Relaxed structures from a DFT study of the aqueous cleavage of the Ge-H bond of GeH(GeH3)2-H (a cluster model of germanium) by HF with H3O⁺; 3 further explicit waters, its parts already together

They can include metastable forms and fragments. Learned potentials proposed many of the starting structures.

The reactants' complex (1 F, 3 Ge, 18 H and 4 O atoms, charge +1, singlet), relaxed in B3LYP-D4 in a continuum of water:
26
pbc="F F F"
Ge 0.852 1.655 1.734
Ge -1.313 1.529 0.621
Ge -1.252 2.618 -1.558
H -2.38 2.214 1.505
F -1.471 -2.97 -0.144
O -0.982 -1.32 -2.017
O -0.223 -2.191 1.704
O 2.203 -1.633 0.697
O 1.258 -0.441 -1.557
H 1.997 1.445 0.723
H 1.039 3.044 2.381
H 0.985 0.588 2.842
H -1.739 0.055 0.459
H -2.479 2.236 -2.413
H -1.236 4.152 -1.393
H 0.018 2.211 -2.336
H 0.7 -1.993 1.38
H -1.623 -0.589 -1.944
H 0.021 -0.909 -1.797
H -1.215 -1.984 -1.29
H -0.588 -1.334 1.983
H -0.906 -2.613 0.715
H 2.784 -2.399 0.558
H 2.714 -1.013 1.243
H 1.634 -0.866 -0.741
H 1.201 0.508 -1.356

The products' complex (1 F, 3 Ge, 18 H and 4 O atoms, charge +1, singlet), relaxed in B3LYP-D4 in a continuum of water:
26
pbc="F F F"
Ge -1.815 -1.403 0.955
Ge -0.926 0.042 2.719
Ge 1.35 -0.336 3.521
H 1.608 1.17 -3.278
F -0.846 1.721 1.925
O -0.164 -1.195 -2.462
O 0.372 1.872 -0.366
O -1.262 1.327 -2.233
O 1.65 -0.3 -0.589
H -0.675 -2.227 0.335
H -2.858 -2.352 1.573
H -2.478 -0.528 -0.122
H -1.937 0.346 3.844
H 2.263 -0.725 2.345
H 1.882 0.944 4.19
H 1.315 -1.487 4.543
H 0.167 -1.497 -3.323
H 1.985 1.251 -3.933
H 1.063 -0.751 -1.243
H -0.736 -1.912 -2.141
H -0.328 1.736 -1.119
H 0.948 1.003 -0.394
H -0.947 0.413 -2.439
H -1.111 1.845 -3.039
H 1.591 -0.824 0.226
H -0.112 1.868 0.506
